Relaxed structures from a DFT study of NH2N adsorbed on Mo(111)

They can include metastable forms and reference structures, such as a clean host or a free molecule. Learned potentials proposed many of the starting structures, and made any amorphous part.

A slab (H2Mo84N2), relaxed in rev-vdW-DF2 with the first 42 atoms held:
88
Lattice="11.7814 0 0 -5.8907 10.203 0 0 0 25" pbc="T T F"
Mo 9.257 0.486 6
Mo 1.683 1.943 6
Mo 5.891 3.401 6
Mo -1.683 4.859 6
Mo 2.525 6.316 6
Mo 6.732 7.774 6
Mo -0.841 9.231 6
Mo 6.732 0.972 6.909
Mo -0.841 2.429 6.909
Mo 3.366 3.887 6.909
Mo 7.574 5.344 6.909
Mo 0 6.802 6.909
Mo 4.208 8.26 6.909
Mo -3.366 9.717 6.909
Mo 0 0 7.818
Mo 4.208 1.458 7.818
Mo 8.415 2.915 7.818
Mo 0.842 4.373 7.818
Mo 5.049 5.83 7.818
Mo -2.525 7.288 7.818
Mo 1.683 8.745 7.818
Mo 9.257 0.486 8.727
Mo 1.683 1.943 8.727
Mo 5.891 3.401 8.727
Mo -1.683 4.859 8.727
Mo 2.525 6.316 8.727
Mo 6.732 7.774 8.727
Mo -0.841 9.231 8.727
Mo 6.732 0.972 9.636
Mo -0.841 2.429 9.636
Mo 3.366 3.887 9.636
Mo 7.574 5.344 9.636
Mo 0 6.802 9.636
Mo 4.208 8.26 9.636
Mo -3.366 9.717 9.636
Mo 0 0 10.545
Mo 4.208 1.458 10.545
Mo 8.415 2.915 10.545
Mo 0.842 4.373 10.545
Mo 5.049 5.83 10.545
Mo -2.525 7.288 10.545
Mo 1.683 8.745 10.545
Mo 9.256 0.495 11.462
Mo 1.683 1.943 11.46
Mo 5.898 3.4 11.468
Mo -1.68 4.859 11.479
Mo 2.516 6.317 11.455
Mo 6.737 7.771 11.461
Mo -0.84 9.225 11.472
Mo 6.736 0.969 12.402
Mo -0.84 2.431 12.404
Mo 3.372 3.877 12.389
Mo 7.576 5.345 12.402
Mo -0.012 6.795 12.406
Mo 4.208 8.264 12.386
Mo -3.359 9.709 12.398
Mo 0 0.001 13.282
Mo 4.205 1.442 13.287
Mo 8.421 2.933 13.3
Mo 0.847 4.369 13.288
Mo 5.016 5.838 13.267
Mo -2.531 7.272 13.29
Mo 1.68 8.75 13.285
Mo 9.248 0.493 14.285
Mo 1.694 1.939 14.28
Mo 5.895 3.372 14.29
Mo 2.52 6.325 14.263
Mo 6.749 7.801 14.273
Mo -0.852 9.218 14.314
Mo -1.675 4.853 14.436
Mo 6.744 0.962 15.032
Mo -0.79 2.378 15.024
Mo 3.374 3.87 15.003
Mo 7.381 5.399 15.039
Mo 0.053 6.827 15.031
Mo 4.21 8.27 15.004
Mo -3.356 9.703 15.038
Mo 4.205 1.443 15.743
Mo 0.895 4.359 15.734
Mo 4.967 5.853 15.75
Mo 8.468 2.954 15.753
Mo -2.451 7.337 15.802
Mo 1.688 8.744 15.754
Mo 5.876 10.196 15.752
N -2.78 4.963 16.244
N -2.394 5.734 17.406
H -1.478 5.414 17.753
H -3.11 5.652 18.14

A slab (H2Mo84N2), relaxed in rev-vdW-DF2 with the first 42 atoms held:
88
Lattice="11.7814 0 0 -5.8907 10.203 0 0 0 25" pbc="T T F"
Mo 9.257 0.486 6
Mo 1.683 1.943 6
Mo 5.891 3.401 6
Mo -1.683 4.859 6
Mo 2.525 6.316 6
Mo 6.732 7.774 6
Mo -0.841 9.231 6
Mo 6.732 0.972 6.909
Mo -0.841 2.429 6.909
Mo 3.366 3.887 6.909
Mo 7.574 5.344 6.909
Mo 0 6.802 6.909
Mo 4.208 8.26 6.909
Mo -3.366 9.717 6.909
Mo 0 0 7.818
Mo 4.208 1.458 7.818
Mo 8.415 2.915 7.818
Mo 0.842 4.373 7.818
Mo 5.049 5.83 7.818
Mo -2.525 7.288 7.818
Mo 1.683 8.745 7.818
Mo 9.257 0.486 8.727
Mo 1.683 1.943 8.727
Mo 5.891 3.401 8.727
Mo -1.683 4.859 8.727
Mo 2.525 6.316 8.727
Mo 6.732 7.774 8.727
Mo -0.841 9.231 8.727
Mo 6.732 0.972 9.636
Mo -0.841 2.429 9.636
Mo 3.366 3.887 9.636
Mo 7.574 5.344 9.636
Mo 0 6.802 9.636
Mo 4.208 8.26 9.636
Mo -3.366 9.717 9.636
Mo 0 0 10.545
Mo 4.208 1.458 10.545
Mo 8.415 2.915 10.545
Mo 0.842 4.373 10.545
Mo 5.049 5.83 10.545
Mo -2.525 7.288 10.545
Mo 1.683 8.745 10.545
Mo 9.255 0.485 11.468
Mo 1.681 1.944 11.46
Mo 5.889 3.405 11.462
Mo -1.682 4.862 11.467
Mo 2.527 6.315 11.47
Mo 6.733 7.78 11.468
Mo -0.841 9.227 11.467
Mo 6.733 0.966 12.392
Mo -0.852 2.43 12.352
Mo 3.363 3.891 12.392
Mo 7.575 5.343 12.397
Mo 0.002 6.792 12.408
Mo 4.214 8.261 12.406
Mo -3.369 9.706 12.387
Mo -0.013 0.021 13.304
Mo 4.209 1.452 13.286
Mo 8.41 2.921 13.287
Mo 0.821 4.347 13.293
Mo 5.045 5.834 13.294
Mo -2.521 7.296 13.298
Mo 1.679 8.735 13.298
Mo 1.693 1.946 14.195
Mo 9.265 0.476 14.258
Mo 5.887 3.406 14.279
Mo -1.663 4.867 14.281
Mo 2.512 6.313 14.283
Mo 6.734 7.784 14.283
Mo -0.837 9.231 14.292
Mo 6.744 0.963 15.016
Mo 3.351 3.88 15.018
Mo 7.583 5.352 15.017
Mo 0.008 6.77 15.044
Mo 4.224 8.262 15.039
Mo -3.38 9.726 15.029
Mo -0.919 2.422 15.061
Mo 4.221 1.449 15.732
Mo 5.048 5.83 15.742
Mo -2.533 7.298 15.747
Mo 1.661 8.743 15.745
Mo 8.336 2.929 15.752
Mo 0.904 4.348 15.822
Mo 0.075 0.004 15.871
N -0.127 1.775 16.799
N 0.686 2.757 17.48
H 1.593 2.341 17.744
H 0.199 3.049 18.339

A slab (H2Mo84N2), relaxed in rev-vdW-DF2 with the first 42 atoms held:
88
Lattice="11.7814 0 0 -5.8907 10.203 0 0 0 25" pbc="T T F"
Mo 9.257 0.486 6
Mo 1.683 1.943 6
Mo 5.891 3.401 6
Mo -1.683 4.859 6
Mo 2.525 6.316 6
Mo 6.732 7.774 6
Mo -0.841 9.231 6
Mo 6.732 0.972 6.909
Mo -0.841 2.429 6.909
Mo 3.366 3.887 6.909
Mo 7.574 5.344 6.909
Mo 0 6.802 6.909
Mo 4.208 8.26 6.909
Mo -3.366 9.717 6.909
Mo 0 0 7.818
Mo 4.208 1.458 7.818
Mo 8.415 2.915 7.818
Mo 0.842 4.373 7.818
Mo 5.049 5.83 7.818
Mo -2.525 7.288 7.818
Mo 1.683 8.745 7.818
Mo 9.257 0.486 8.727
Mo 1.683 1.943 8.727
Mo 5.891 3.401 8.727
Mo -1.683 4.859 8.727
Mo 2.525 6.316 8.727
Mo 6.732 7.774 8.727
Mo -0.841 9.231 8.727
Mo 6.732 0.972 9.636
Mo -0.841 2.429 9.636
Mo 3.366 3.887 9.636
Mo 7.574 5.344 9.636
Mo 0 6.802 9.636
Mo 4.208 8.26 9.636
Mo -3.366 9.717 9.636
Mo 0 0 10.545
Mo 4.208 1.458 10.545
Mo 8.415 2.915 10.545
Mo 0.842 4.373 10.545
Mo 5.049 5.83 10.545
Mo -2.525 7.288 10.545
Mo 1.683 8.745 10.545
Mo 9.258 0.485 11.475
Mo 1.684 1.932 11.465
Mo 5.894 3.405 11.473
Mo -1.691 4.852 11.457
Mo 2.536 6.315 11.458
Mo 6.731 7.774 11.473
Mo -0.845 9.237 11.452
Mo 0.003 6.787 12.293
Mo 6.736 0.968 12.4
Mo -0.842 2.417 12.404
Mo 3.365 3.882 12.402
Mo 7.575 5.348 12.419
Mo 4.202 8.261 12.42
Mo -3.377 9.705 12.397
Mo 4.197 1.471 13.295
Mo 8.402 2.909 13.309
Mo 0.845 4.351 13.261
Mo 5.059 5.833 13.316
Mo -2.512 7.282 13.302
Mo 1.665 8.73 13.299
Mo 5.882 10.196 13.313
Mo -1.698 4.842 14.23
Mo 2.535 6.313 14.235
Mo -0.864 9.256 14.175
Mo 9.228 0.463 14.303
Mo 1.67 1.951 14.287
Mo 5.886 3.407 14.296
Mo 6.744 7.764 14.302
Mo 0.014 6.74 14.888
Mo 6.72 0.926 15.036
Mo -0.836 2.451 15.037
Mo 3.322 3.901 15.04
Mo -3.353 9.683 15.032
Mo 7.62 5.381 15.068
Mo 4.149 8.26 15.061
Mo 4.191 1.454 15.735
Mo 8.404 2.909 15.747
Mo 5.876 10.195 15.749
Mo 0.818 4.416 15.819
Mo 5.057 5.828 15.752
Mo -2.324 7.351 15.834
Mo 1.465 8.668 15.828
N -0.217 7.356 16.809
N 0.241 6.041 17.429
H -0.52 5.702 18.036
H 1.045 6.25 18.037
